Relaxed point defects in Lu3TaO7 (C2221)

Each is one defect in a periodic cell, named by the atoms that it adds and removes. Nearby atoms may have rearranged, and its site needn't be the most stable one. Unless it was free, the lattice is the bulk crystal's, which may come from another functional.

F in place of one O atom (FLu18O41Ta6, atomic moments summing to 0.7 μB), relaxed in HSE06:
66
Lattice="3.7185 -5.1629 -7.3055 3.7185 5.1629 -7.3055 7.437 0 7.3055" pbc="T T T"
Lu 7.111 -0.024 -10.971
Ta 11.156 -0.003 -10.939
O 7.48 1.454 -9.202
Lu 5.734 2.739 -9.182
Lu 5.47 -2.513 -9.149
O 7.399 -1.341 -9.125
O 11.154 -0.707 -9.109
O 5.298 1.146 -7.566
O 5.89 -3.888 -7.465
O 9.614 1.302 -7.483
Lu 7.683 0.074 -7.336
Ta 11.164 0.015 -7.228
O 9.625 -1.251 -7.108
O 5.912 3.858 -7.134
F 4.968 -1.428 -6.95
O 7.382 -1.433 -5.553
O 3.725 0.733 -5.552
O 3.718 -3.842 -5.481
Lu 9.153 -2.707 -5.507
O 7.462 1.359 -5.472
Lu 5.467 2.374 -5.524
O 3.732 3.701 -5.465
Lu 5.731 -2.827 -5.358
O 11.144 0.715 -5.41
Lu 9.438 2.4 -5.423
O 2.43 -1.387 -3.988
O 6.109 3.83 -3.975
O 5.282 -1.265 -3.857
O 9.724 -1.273 -3.902
O 12.658 -1.265 -3.848
O 8.993 3.909 -3.837
Ta 3.735 -0.02 -3.738
Lu 7.264 0.028 -3.645
O 8.988 -3.881 -3.476
Ta 11.101 0.059 -3.477
O 5.249 1.284 -3.474
O 12.669 1.285 -3.457
O 2.328 1.282 -3.399
O 9.65 1.333 -3.38
O 6.151 -3.783 -3.323
Lu 9.424 -2.431 -1.873
O 3.722 -0.696 -1.851
Lu 5.699 2.781 -1.878
O 11.143 -3.803 -1.808
Lu 5.466 -2.37 -1.775
O 7.443 -1.32 -1.815
O 11.239 -0.987 -1.79
O 7.416 1.462 -1.795
Lu 9.136 2.808 -1.803
O 11.173 3.772 -1.829
O 8.733 -3.777 -0.295
O 5.034 1.371 -0.326
Ta 11.06 0.163 -0.184
O 9.577 1.363 -0.178
Lu 0.272 -0.043 0.009
Ta 3.744 0.008 -0.016
Lu 7.642 -0.009 0.022
O 9.621 -1.204 0.168
O 5.106 -1.296 0.315
O 8.828 3.876 0.315
Lu 9.174 -2.75 1.75
O 7.454 -1.432 1.836
O 3.72 0.725 1.831
O 7.413 1.361 1.823
Lu 9.403 2.436 1.9
Lu 7.183 0.012 3.654

F in place of one O atom (FLu18O41Ta6, charge -1), loosely relaxed in HSE06:
66
Lattice="3.7185 -5.1629 -7.3055 3.7185 5.1629 -7.3055 7.437 0 7.3055" pbc="T T T"
Lu 7.077 -0.03 -10.969
O 7.474 1.456 -9.216
Lu 5.712 2.721 -9.181
Lu 5.492 -2.543 -9.138
O 7.411 -1.342 -9.128
O 11.167 -0.722 -9.085
O 5.332 1.115 -7.55
O 9.613 1.298 -7.503
O 5.869 -3.908 -7.438
Lu 7.679 0.079 -7.348
Ta 11.18 0.009 -7.18
O 9.648 -1.259 -7.076
O 5.908 3.842 -7.128
F 4.966 -1.437 -6.949
O 3.742 0.74 -5.559
O 3.713 -3.85 -5.474
Lu 9.153 -2.701 -5.471
O 7.385 -1.435 -5.549
O 7.458 1.362 -5.513
Lu 5.465 2.343 -5.514
Lu 9.44 2.398 -5.457
Lu 5.734 -2.838 -5.355
O 11.127 0.743 -5.39
O 3.741 3.697 -5.426
O 2.435 -1.387 -3.984
O 6.153 3.794 -3.972
O 5.272 -1.291 -3.861
O 9.672 -1.263 -3.83
O 12.64 -1.254 -3.817
Ta 3.761 -0.022 -3.771
O 9.021 3.901 -3.827
Lu 7.405 0.039 -3.639
Ta 7.455 5.135 -3.603
O 8.998 -3.893 -3.459
O 5.277 1.271 -3.463
O 9.479 1.289 -3.501
O 12.656 1.296 -3.48
Ta 11.068 0.098 -3.367
O 2.344 1.279 -3.398
O 6.167 -3.798 -3.321
Lu 9.43 -2.441 -1.854
O 3.717 -0.692 -1.852
Lu 5.718 2.778 -1.871
O 11.147 -3.829 -1.794
Lu 5.474 -2.362 -1.795
O 7.444 -1.327 -1.808
O 11.279 -1.073 -1.779
Lu 9.217 2.678 -1.812
O 11.176 3.775 -1.825
O 7.415 1.447 -1.743
O 8.733 -3.769 -0.276
Ta 11.059 0.177 -0.274
O 4.969 1.411 -0.332
O 9.539 1.369 -0.075
Lu 0.252 -0.064 0.024
Ta 3.738 0.006 -0.019
Lu 7.664 -0.016 0.041
O 9.623 -1.197 0.142
O 5.14 -1.27 0.293
O 8.876 3.911 0.338
Lu 9.175 -2.745 1.752
O 7.462 -1.426 1.842
O 3.738 0.704 1.842
O 7.396 1.365 1.847
Lu 9.4 2.437 1.933
Lu 7.181 0.008 3.669

F in place of one O atom (FLu18O41Ta6, charge -2, atomic moments summing to 0.7 μB), loosely relaxed in HSE06:
66
Lattice="3.7185 -5.1629 -7.3055 3.7185 5.1629 -7.3055 7.437 0 7.3055" pbc="T T T"
Lu 7.191 -0.064 -10.994
O 11.159 -0.713 -9.15
O 7.472 1.444 -9.221
Lu 5.716 2.697 -9.19
Lu 5.491 -2.534 -9.132
O 7.392 -1.355 -9.085
O 5.922 -3.918 -7.456
O 5.316 1.117 -7.536
O 9.59 1.305 -7.515
Ta 11.164 0.009 -7.259
Lu 7.653 0.105 -7.347
O 9.6 -1.232 -7.113
O 5.925 3.819 -7.138
F 4.947 -1.437 -6.964
O 7.464 -4.2 -5.468
O 3.739 -3.847 -5.503
Lu 9.155 -2.658 -5.482
O 7.386 -1.341 -5.549
O 3.726 0.739 -5.536
O 7.448 1.428 -5.509
Lu 5.434 2.359 -5.502
Lu 9.458 2.404 -5.479
O 3.704 3.696 -5.531
Lu 5.733 -2.773 -5.361
O 11.13 0.741 -5.432
O 2.506 -1.429 -3.995
O 5.304 -1.248 -3.852
O 5.874 3.894 -3.881
O 9.72 -1.269 -3.845
O 12.697 -1.256 -3.804
O 8.983 3.879 -3.844
Ta 7.405 5.091 -3.761
Ta 3.753 -0.02 -3.708
Lu 7.382 0.068 -3.653
O 8.966 -3.911 -3.452
O 5.269 1.292 -3.459
O 9.506 1.292 -3.519
O 12.684 1.29 -3.51
O 6.119 -3.803 -3.38
Ta 11.102 0.109 -3.388
O 2.313 1.26 -3.388
Lu 9.418 -2.432 -1.878
O 7.455 -1.324 -1.857
O 11.145 -3.814 -1.791
Lu 5.483 -2.374 -1.843
O 11.274 -1.051 -1.785
O 3.728 -0.694 -1.811
O 7.42 1.451 -1.785
Lu 9.201 2.68 -1.819
Lu 5.699 2.771 -1.816
O 11.176 3.785 -1.832
O 8.745 -3.782 -0.295
Ta 11.021 0.182 -0.263
O 5.124 1.338 -0.243
O 9.517 1.371 -0.085
Lu 0.327 -0.033 -0.005
Lu 7.494 -0.018 0.027
O 9.592 -1.197 0.125
Ta 3.784 -0.056 0.118
O 5.352 -1.238 0.198
O 8.76 3.846 0.341
Lu 9.179 -2.755 1.739
O 7.479 -1.425 1.9
O 7.379 1.365 1.868
Lu 9.381 2.418 1.926
Lu 7.129 0.027 3.681

F in place of one O atom (FLu18O41Ta6, charge -3), relaxed in HSE06:
66
Lattice="3.7185 -5.1629 -7.3055 3.7185 5.1629 -7.3055 7.437 0 7.3055" pbc="T T T"
Lu 7.25 -0.066 -10.985
O 11.158 -0.747 -9.162
O 7.463 1.433 -9.222
Lu 5.723 2.711 -9.199
Lu 5.494 -2.526 -9.112
O 7.386 -1.369 -9.049
O 5.316 1.117 -7.535
O 9.58 1.296 -7.525
O 5.925 -3.936 -7.436
Ta 11.16 0.005 -7.308
Lu 7.65 0.102 -7.338
O 5.892 3.809 -7.188
O 9.594 -1.231 -7.109
F 4.945 -1.435 -6.974
O 7.468 -4.102 -5.471
O 3.721 -3.842 -5.515
Lu 9.168 -2.653 -5.481
O 7.388 -1.327 -5.544
O 3.733 0.748 -5.518
O 11.127 0.747 -5.451
O 7.444 1.406 -5.507
Lu 5.477 2.419 -5.481
Lu 9.41 2.455 -5.485
O 3.715 3.708 -5.54
Lu 5.721 -2.763 -5.369
O 2.502 -1.419 -4.008
O 5.305 -1.249 -3.856
Ta 7.397 5.038 -3.884
O 9.738 -1.268 -3.847
O 12.725 -1.249 -3.792
O 5.795 3.89 -3.797
O 9.015 3.869 -3.785
Ta 3.757 -0.022 -3.667
Lu 7.381 0.062 -3.662
O 8.959 -3.92 -3.477
O 9.5 1.291 -3.528
O 12.686 1.301 -3.521
O 6.065 -3.843 -3.441
Ta 11.109 0.124 -3.403
O 2.326 1.274 -3.367
O 5.283 1.28 -3.445
Lu 5.488 -2.4 -1.876
Lu 9.413 -2.43 -1.895
O 7.46 -1.335 -1.886
O 11.145 -3.805 -1.794
O 11.275 -1.032 -1.788
O 3.728 -0.721 -1.799
O 7.43 1.438 -1.781
Lu 9.198 2.69 -1.816
Lu 5.7 2.753 -1.781
O 11.177 3.792 -1.833
O 8.734 -3.773 -0.313
Ta 11.021 0.193 -0.25
O 5.178 1.297 -0.183
O 9.521 1.384 -0.074
Lu 0.329 -0.029 -0.013
Lu 7.448 -0.013 0.018
O 5.39 -1.255 0.13
O 9.585 -1.191 0.116
Ta 3.786 -0.11 0.239
O 8.759 3.855 0.356
Lu 9.16 -2.759 1.73
O 7.464 -1.416 1.898
O 7.403 1.373 1.88
Lu 9.4 2.42 1.936
Lu 7.116 0.032 3.685

V in place of one Lu atom (Lu17O42Ta6V, charge +2), loosely relaxed in r2SCAN:
66
Lattice="3.7185 -5.1629 -7.3055 3.7185 5.1629 -7.3055 7.437 0 7.3055" pbc="T T T"
Lu 7.213 -0.198 -11.147
O 7.792 2.183 -9.192
Lu 5.7 2.825 -9.184
Lu 5.487 -2.439 -9.131
O 7.396 -1.223 -9.12
O 11.116 -0.762 -9.14
O 5.26 1.261 -7.658
O 9.787 1.43 -7.69
O 5.863 -3.819 -7.437
Ta 11.235 -0.103 -7.28
Ta 3.773 0.013 -7.335
Lu 7.312 -0.234 -7.068
O 5.898 3.909 -7.122
O 9.528 -1.121 -7.042
O 5.237 -1.264 -6.942
O 3.676 3.7 -5.609
O 3.721 -3.844 -5.461
Lu 9.178 -2.777 -5.474
O 11.145 0.736 -5.498
O 3.747 0.794 -5.519
Lu 9.425 2.35 -5.48
Lu 5.454 2.458 -5.543
O 7.349 -4.362 -5.411
Lu 5.66 -2.784 -5.407
O 7.392 1.292 -5.444
O 7.418 -1.483 -5.312
O 2.253 -1.312 -3.955
O 9.869 -1.408 -3.9
O 12.727 -1.314 -3.94
O 5.139 -1.232 -3.9
O 8.761 3.666 -3.914
O 5.848 4.038 -3.945
Ta 3.672 -0.004 -3.677
Ta 7.526 5.046 -3.693
Lu 6.995 0.036 -3.589
Ta 11.196 -0.025 -3.642
O 9.043 -4.02 -3.457
O 2.094 1.267 -3.507
O 12.798 1.211 -3.403
O 5.146 1.38 -3.434
O 9.889 1.322 -3.322
O 6.243 -3.706 -3.129
Lu 9.479 -2.482 -1.878
O 11.16 3.83 -1.863
O 11.172 -3.707 -1.805
V 5.749 -2.765 -1.777
O 7.097 -1.483 -1.771
O 11.267 -0.804 -1.819
O 3.511 -0.35 -1.832
O 7.4 1.386 -1.832
Lu 9.171 2.71 -1.824
Lu 5.66 2.825 -1.821
O 8.85 -3.906 -0.303
O 9.685 1.235 -0.275
O 5.069 1.425 -0.237
Lu 0.288 0.041 -0.039
Ta 3.749 0.031 0.022
Lu 7.615 -0.044 0.028
O 9.661 -1.303 0.169
O 8.749 3.704 0.26
O 5.029 -1.295 0.392
O 7.435 1.318 1.738
Lu 9.167 -2.783 1.783
O 7.417 -1.469 1.819
Lu 9.427 2.332 1.811
Lu 7.537 0.058 3.642

V in place of one Lu atom (Lu17O42Ta6V, charge -2, atomic moments summing to 1.9 μB), loosely relaxed in r2SCAN:
66
Lattice="3.7185 -5.1629 -7.3055 3.7185 5.1629 -7.3055 7.437 0 7.3055" pbc="T T T"
Lu 7.374 0.002 -10.972
Ta 11.071 0.127 -10.743
Lu 5.846 2.761 -9.155
Lu 5.443 -2.419 -9.12
O 7.413 -1.329 -9.095
O 7.619 1.486 -9.054
O 5.157 1.276 -7.637
O 5.836 -3.933 -7.514
Ta 11.168 0.108 -7.515
Lu 7.704 0.057 -7.276
O 9.6 1.397 -7.33
O 9.618 -1.168 -7.135
O 4.946 -1.406 -7.015
O 6.042 3.796 -7.049
Lu 9.132 -2.714 -5.552
O 3.692 -3.835 -5.511
Lu 5.674 -2.787 -5.511
O 7.399 -1.42 -5.519
O 11.226 0.738 -5.539
O 3.723 0.788 -5.496
Lu 5.434 2.429 -5.461
O 3.718 3.734 -5.531
O 7.423 1.358 -5.394
Lu 9.42 2.459 -5.333
O 2.409 -1.406 -3.957
O 9.801 -1.297 -3.991
O 5.195 -1.203 -4.018
O 12.71 -1.291 -3.873
O 5.936 3.923 -3.865
O 8.934 3.969 -3.819
Ta 11.212 0.011 -3.73
Lu 7.047 -0.069 -3.642
Ta 3.677 -0.023 -3.636
O 5.762 -3.844 -3.541
O 8.93 -3.815 -3.483
O 12.792 1.246 -3.418
O 2.248 1.313 -3.434
O 5.214 1.305 -3.428
O 9.933 1.411 -3.344
O 11.119 -3.695 -1.893
Lu 9.408 -2.358 -1.883
O 7.302 -1.535 -1.87
O 11.146 -0.725 -1.857
Lu 5.703 2.737 -1.851
V 5.845 -2.973 -1.809
O 3.656 -0.581 -1.798
O 7.425 1.292 -1.823
Lu 9.188 2.71 -1.774
O 11.207 3.818 -1.83
O 7.485 4.123 -1.833
O 9.003 -3.869 -0.277
O 5 1.444 -0.274
O 9.632 1.292 -0.198
Lu 7.51 -0.114 0.03
Lu 0.111 0.041 -0.042
Ta 11.155 0.027 -0.02
Ta 3.76 -0.018 0.089
O 9.527 -1.248 0.161
O 8.823 3.877 0.252
O 5.273 -1.121 0.434
Lu 9.181 -2.792 1.78
O 7.382 1.328 1.766
Lu 9.401 2.418 1.81
O 7.476 -1.458 1.934
O 3.668 0.773 1.896
Lu 7.155 0.02 3.652

V in place of one Lu atom (Lu17O42Ta6V, charge -4, atomic moments summing to 1.9 μB), loosely relaxed in r2SCAN:
66
Lattice="3.7185 -5.1629 -7.3055 3.7185 5.1629 -7.3055 7.437 0 7.3055" pbc="T T T"
Lu 7.31 0.079 -10.955
Lu 5.45 -2.441 -9.189
O 7.454 -1.372 -9.176
O 7.601 1.462 -9.062
Lu 5.811 2.77 -9.096
O 5.84 -3.854 -7.517
Ta 11.111 0.139 -7.502
O 5.331 1.249 -7.506
O 9.636 1.45 -7.377
Lu 7.367 0.011 -7.28
O 5.336 -1.281 -7.151
O 9.603 -1.204 -7.149
Ta 3.762 -0.087 -7.066
O 5.758 3.951 -7.143
Lu 9.141 -2.753 -5.561
O 7.368 -4.333 -5.455
O 3.65 -3.764 -5.539
Lu 5.651 -2.76 -5.508
O 11.201 0.723 -5.497
O 3.812 1.117 -5.493
Lu 5.534 2.516 -5.51
O 7.405 -1.454 -5.41
O 7.424 1.272 -5.355
O 3.764 3.839 -5.408
Lu 9.385 2.404 -5.323
O 9.851 -1.325 -3.991
O 12.727 -1.268 -3.851
Ta 3.638 -0.101 -3.914
O 6.166 3.792 -3.888
O 5.18 -1.356 -3.821
O 2.03 -1.3 -3.833
O 9.058 3.976 -3.77
O 5.716 -3.984 -3.575
Lu 6.986 -0.093 -3.592
Ta 11.202 0.004 -3.633
Ta 7.42 -5.04 -3.489
O 8.946 -3.796 -3.518
O 2.196 1.276 -3.523
O 5.19 1.223 -3.429
O 12.8 1.26 -3.412
O 9.947 1.41 -3.293
O 11.126 -3.74 -1.889
V 5.806 -2.967 -1.884
Lu 9.424 -2.383 -1.904
O 3.594 -0.604 -1.878
O 7.485 1.337 -1.869
Lu 5.721 2.711 -1.882
O 7.323 -1.49 -1.817
O 11.179 -0.769 -1.792
O 11.188 3.785 -1.796
O 7.506 4.163 -1.815
Lu 9.226 2.759 -1.748
O 8.928 -3.82 -0.279
O 5.175 1.256 -0.281
O 9.663 1.257 -0.15
Lu 0.083 -0.006 -0.005
Ta 3.68 -0.007 -0.041
Lu 7.712 0.029 -0.038
O 9.565 -1.281 0.1
O 8.925 3.944 0.245
O 4.678 -1.403 0.639
O 7.379 -1.425 1.697
Lu 9.156 -2.712 1.778
O 7.448 1.371 1.758
Lu 9.449 2.507 1.82
Lu 7.406 -0.046 3.625

V in place of one Lu atom (Lu17O42Ta6V, charge -3, atomic moments summing to 2.7 μB), loosely relaxed in r2SCAN:
66
Lattice="3.7185 -5.1629 -7.3055 3.7185 5.1629 -7.3055 7.437 0 7.3055" pbc="T T T"
Lu 7.581 0.029 -10.967
Ta 11.141 0.137 -10.652
Lu 5.424 -2.431 -9.15
O 7.408 -1.353 -9.13
O 7.584 1.44 -9.119
Lu 5.837 2.729 -9.115
O 6.074 -3.854 -7.581
Ta 11.148 0.141 -7.622
O 5.317 1.178 -7.552
O 9.584 1.37 -7.372
Ta 3.733 0.008 -7.327
Lu 14.601 -0.003 -7.325
Lu 7.665 0.082 -7.291
O 9.617 -1.177 -7.132
O 4.903 -1.49 -7.037
O 6.146 3.737 -6.988
O 7.377 -1.442 -5.599
O 11.215 0.765 -5.562
O 3.703 -3.86 -5.529
Lu 5.698 -2.82 -5.539
Lu 9.163 -2.675 -5.53
O 3.747 0.735 -5.472
O 3.716 3.711 -5.504
O 7.469 1.348 -5.367
Lu 5.463 2.403 -5.409
Lu 9.439 2.447 -5.36
O 12.496 -1.422 -3.958
O 5.263 -1.274 -3.953
O 2.47 -1.473 -3.916
O 9.57 -1.133 -3.919
Ta 11.198 0.027 -3.772
O 5.905 3.919 -3.838
O 8.951 4.007 -3.792
Ta 3.732 -0.076 -3.612
Lu 7.181 -0.13 -3.649
O 5.817 -3.866 -3.542
O 9 -3.752 -3.505
O 12.772 1.193 -3.403
O 2.26 1.254 -3.434
O 5.248 1.251 -3.413
O 9.961 1.478 -3.376
O 11.148 -0.706 -1.869
O 11.117 -3.708 -1.822
V 5.737 -2.831 -1.829
Lu 9.4 -2.317 -1.85
O 7.351 -1.469 -1.827
O 3.702 -0.617 -1.775
O 7.498 1.269 -1.837
Lu 5.663 2.663 -1.817
Lu 9.167 2.712 -1.822
O 11.235 3.835 -1.823
O 7.352 4.007 -1.826
O 9.866 1.448 -0.252
O 9.001 -3.774 -0.209
O 5.263 1.286 -0.193
Lu 7.261 -0.105 0.006
Ta 3.748 -0.031 0.132
O 9.519 -1.145 0.199
O 8.936 3.981 0.17
O 5.291 -1.223 0.371
Lu 9.173 -2.757 1.803
O 7.425 1.357 1.768
Lu 9.433 2.369 1.789
O 3.726 0.779 1.909
O 7.474 -1.429 1.962
Lu 7.191 0.066 3.673

V in place of one Lu atom (Lu17O42Ta6V, charge -1, atomic moments summing to 2.7 μB), loosely relaxed in r2SCAN:
66
Lattice="3.7185 -5.1629 -7.3055 3.7185 5.1629 -7.3055 7.437 0 7.3055" pbc="T T T"
Lu 7.189 -0.059 -10.97
O 7.556 1.458 -9.185
Lu 5.82 2.731 -9.2
Lu 5.433 -2.452 -9.078
O 7.386 -1.351 -9.106
O 11.153 -0.792 -9.146
O 5.193 1.245 -7.637
O 5.9 -3.874 -7.461
O 9.589 1.324 -7.464
Ta 11.129 0.029 -7.355
Ta 3.731 -0.003 -7.318
Lu 7.677 0.108 -7.344
O 9.546 -1.223 -7.14
O 5.975 3.848 -7.063
O 4.948 -1.403 -6.892
Lu 9.137 -2.731 -5.558
O 3.688 3.698 -5.553
O 3.74 -3.871 -5.465
O 3.721 0.785 -5.497
O 11.165 0.753 -5.491
Lu 5.433 2.401 -5.509
Lu 5.696 -2.75 -5.358
O 7.395 -1.415 -5.443
O 7.433 1.378 -5.442
Lu 9.445 2.405 -5.429
O 2.459 -1.422 -4.052
O 9.848 -1.349 -4.006
O 5.941 3.927 -3.955
O 12.716 -1.288 -3.854
O 8.963 3.882 -3.841
Ta 7.419 -5.142 -3.667
O 5.225 -1.28 -3.728
Ta 3.674 -0.014 -3.67
Ta 11.166 0.003 -3.669
Lu 7.083 -0.023 -3.604
O 9.017 -3.895 -3.496
O 5.204 1.311 -3.457
O 12.733 1.255 -3.462
O 2.206 1.278 -3.419
O 9.856 1.35 -3.3
O 6.252 -3.752 -3.187
Lu 9.413 -2.392 -1.91
Lu 5.693 2.795 -1.873
O 11.131 -3.743 -1.785
V 5.608 -2.524 -1.771
O 7.458 -1.352 -1.847
O 11.186 -0.769 -1.833
O 3.473 -0.536 -1.831
O 7.421 1.446 -1.842
Lu 9.163 2.767 -1.767
O 11.211 3.797 -1.823
O 8.756 -3.813 -0.362
O 5.07 1.379 -0.318
O 9.626 1.277 -0.208
Lu 7.617 -0.072 -0.009
Lu 0.357 -0.02 -0.006
Ta 3.786 -0.014 -0.011
O 9.587 -1.27 0.164
O 5.193 -1.266 0.277
O 8.682 3.808 0.346
Lu 9.186 -2.801 1.728
O 3.685 0.771 1.823
O 7.391 1.323 1.783
O 7.471 -1.458 1.871
Lu 9.387 2.38 1.851
Lu 7.192 0.024 3.661

V in place of one Lu atom (Lu17O42Ta6V, charge +1, atomic moments summing to 0.9 μB), loosely relaxed in r2SCAN:
66
Lattice="3.7185 -5.1629 -7.3055 3.7185 5.1629 -7.3055 7.437 0 7.3055" pbc="T T T"
Lu 7.205 -0.163 -11.102
O 7.747 1.952 -9.222
Lu 5.73 2.814 -9.193
Lu 5.467 -2.448 -9.13
O 7.382 -1.246 -9.111
O 11.129 -0.799 -9.134
O 5.244 1.267 -7.66
O 9.837 1.439 -7.644
O 5.862 -3.831 -7.437
Ta 3.778 0.01 -7.333
Ta 11.186 -0.047 -7.3
O 9.506 -1.137 -7.054
Lu 7.339 -0.212 -7.079
O 5.917 3.893 -7.083
O 5.231 -1.262 -6.915
O 3.668 3.712 -5.588
Lu 9.183 -2.775 -5.5
O 11.142 0.738 -5.485
O 3.748 0.793 -5.512
Lu 9.416 2.384 -5.515
Lu 5.443 2.456 -5.513
O 3.738 -3.84 -5.448
O 7.391 1.311 -5.447
Lu 5.681 -2.786 -5.35
O 7.42 -1.476 -5.318
O 2.325 -1.356 -4.005
O 9.878 -1.41 -3.928
O 12.726 -1.308 -3.912
O 8.783 3.742 -3.925
O 5.837 4.031 -3.929
O 5.172 -1.254 -3.776
Ta 3.661 -0.009 -3.68
Ta 7.462 5.127 -3.654
Lu 7.033 0.02 -3.557
Ta 11.175 -0.016 -3.643
O 9.071 -3.999 -3.483
O 2.1 1.254 -3.502
O 12.773 1.221 -3.412
O 5.15 1.362 -3.423
O 9.853 1.313 -3.312
O 6.325 -3.671 -3.142
Lu 9.436 -2.474 -1.884
O 11.172 3.829 -1.861
O 11.165 -3.71 -1.812
O 7.271 -1.456 -1.793
O 11.249 -0.804 -1.815
O 3.416 -0.404 -1.839
O 7.394 1.405 -1.814
Lu 9.154 2.742 -1.825
Lu 5.665 2.831 -1.824
V 5.659 -2.627 -1.738
O 8.914 -3.938 -0.285
O 9.689 1.241 -0.273
O 5.027 1.427 -0.268
Lu 7.674 -0.062 0.005
Ta 3.743 0.015 0
Lu 0.273 0.052 -0.034
O 5.094 -1.336 0.165
O 9.67 -1.307 0.18
O 8.696 3.71 0.277
O 7.422 1.314 1.732
Lu 9.168 -2.806 1.771
O 7.424 -1.468 1.814
Lu 9.403 2.355 1.811
O 3.659 0.755 1.857
Lu 7.431 0.067 3.643

V in place of one Lu atom (Lu17O42Ta6V, charge +3, atomic moments summing to 0.9 μB), loosely relaxed in r2SCAN:
66
Lattice="3.7185 -5.1629 -7.3055 3.7185 5.1629 -7.3055 7.437 0 7.3055" pbc="T T T"
Lu 7.381 0.08 -10.816
Lu 5.666 2.752 -9.21
Lu 5.507 -2.354 -9.1
O 7.443 -1.363 -9.092
O 11.12 -0.764 -9.149
O 7.41 1.434 -9.104
O 5.089 1.377 -7.611
O 5.926 -3.937 -7.549
O 9.462 1.205 -7.396
Ta 3.764 0.002 -7.305
Ta 11.053 0.004 -7.312
Lu 7.582 -0.067 -7.22
O 9.524 -1.336 -7.138
O 5.746 4.035 -7.073
O 5.204 -1.271 -6.959
O 3.638 3.81 -6.264
O 3.832 -4.046 -5.815
Lu 9.231 -2.743 -5.472
O 11.159 0.721 -5.472
O 3.683 0.81 -5.459
Lu 5.457 2.393 -5.536
Lu 5.75 -2.742 -5.408
O 7.324 1.331 -5.391
O 7.463 -1.458 -5.334
Lu 9.407 2.293 -5.336
O 10.016 -1.368 -3.972
O 2.187 -1.31 -4.034
O 5.918 3.923 -4.009
O 5.087 -1.308 -3.867
O 12.958 -1.25 -3.861
O 8.965 3.851 -3.841
Ta 3.567 -0.007 -3.645
Lu 6.979 -0.014 -3.618
Ta 11.32 0.016 -3.642
O 12.911 1.282 -3.586
O 9.039 -3.932 -3.42
O 5.093 1.297 -3.402
O 6.06 -3.829 -3.324
O 2.071 1.228 -3.318
O 10.195 1.481 -3.172
Lu 9.379 -2.373 -1.891
O 7.521 1.484 -1.948
Lu 5.739 2.762 -1.87
O 7.407 -1.331 -1.845
O 3.641 -0.764 -1.804
O 11.283 -0.792 -1.818
Lu 5.432 -2.469 -1.706
Lu 9.227 2.845 -1.702
O 11.272 4.123 -1.665
O 11.122 -3.729 -1.183
O 8.494 -3.728 -0.435
O 5.293 1.153 -0.318
O 9.644 1.269 -0.216
Lu 7.727 0.071 -0.103
V 0.572 0.188 -0.104
Ta 3.853 -0.022 0.02
O 9.67 -1.28 0.162
O 4.849 -1.525 0.425
O 8.617 3.772 0.394
Lu 9.143 -2.823 1.64
O 7.385 -1.513 1.702
O 3.741 0.792 1.817
O 7.483 1.287 1.8
Lu 9.364 2.379 1.849
Lu 7.339 -0.178 3.447
Ta 3.737 -0.003 3.652

V in place of one Lu atom (Lu17O42Ta6V, atomic moments summing to 1.9 μB), loosely relaxed in r2SCAN:
66
Lattice="3.7185 -5.1629 -7.3055 3.7185 5.1629 -7.3055 7.437 0 7.3055" pbc="T T T"
Lu 7.165 -0.131 -11.059
Lu 5.775 2.766 -9.203
Lu 5.443 -2.436 -9.074
O 7.405 -1.278 -9.126
O 11.158 -0.796 -9.143
O 7.626 1.659 -9.069
O 5.196 1.24 -7.649
O 5.884 -3.867 -7.464
O 9.673 1.343 -7.531
Ta 3.729 -0.004 -7.322
Ta 11.183 -0.001 -7.33
Lu 7.72 0.119 -7.335
O 9.573 -1.211 -7.117
O 5.937 3.868 -7.074
O 4.909 -1.422 -6.891
O 3.733 -3.877 -5.465
Lu 9.126 -2.71 -5.541
O 7.372 -1.407 -5.483
O 3.73 0.769 -5.499
O 11.166 0.752 -5.491
O 7.46 1.375 -5.454
Lu 5.448 2.389 -5.532
Lu 9.456 2.412 -5.458
O 3.684 3.685 -5.529
Lu 5.68 -2.756 -5.376
O 2.452 -1.409 -4.039
O 9.744 -1.287 -3.955
O 5.959 3.928 -3.968
O 12.677 -1.309 -3.887
O 8.947 3.884 -3.863
O 5.238 -1.317 -3.694
Ta 3.692 -0.015 -3.662
Ta 11.155 0.009 -3.659
Ta 7.442 5.146 -3.671
Lu 7.107 -0.045 -3.622
O 8.986 -3.89 -3.475
O 5.238 1.295 -3.477
O 12.761 1.226 -3.439
O 2.269 1.302 -3.394
O 9.898 1.396 -3.302
O 6.219 -3.754 -3.182
Lu 9.416 -2.395 -1.886
Lu 5.698 2.776 -1.874
O 11.143 -3.719 -1.828
V 5.613 -2.584 -1.834
O 7.336 -1.445 -1.81
O 11.192 -0.772 -1.837
O 3.501 -0.541 -1.823
O 7.423 1.406 -1.843
Lu 9.162 2.743 -1.754
O 11.18 3.818 -1.827
O 8.842 -3.868 -0.34
O 5.039 1.403 -0.31
O 9.616 1.263 -0.199
Lu 7.598 -0.07 0.008
Lu 0.315 0.01 -0.023
Ta 3.761 -0.005 -0.004
O 9.558 -1.271 0.142
O 5.173 -1.261 0.279
O 8.719 3.777 0.341
Lu 9.193 -2.787 1.739
O 3.672 0.778 1.842
O 7.375 1.33 1.795
O 7.469 -1.45 1.875
Lu 9.39 2.337 1.857
Lu 7.181 0.033 3.658
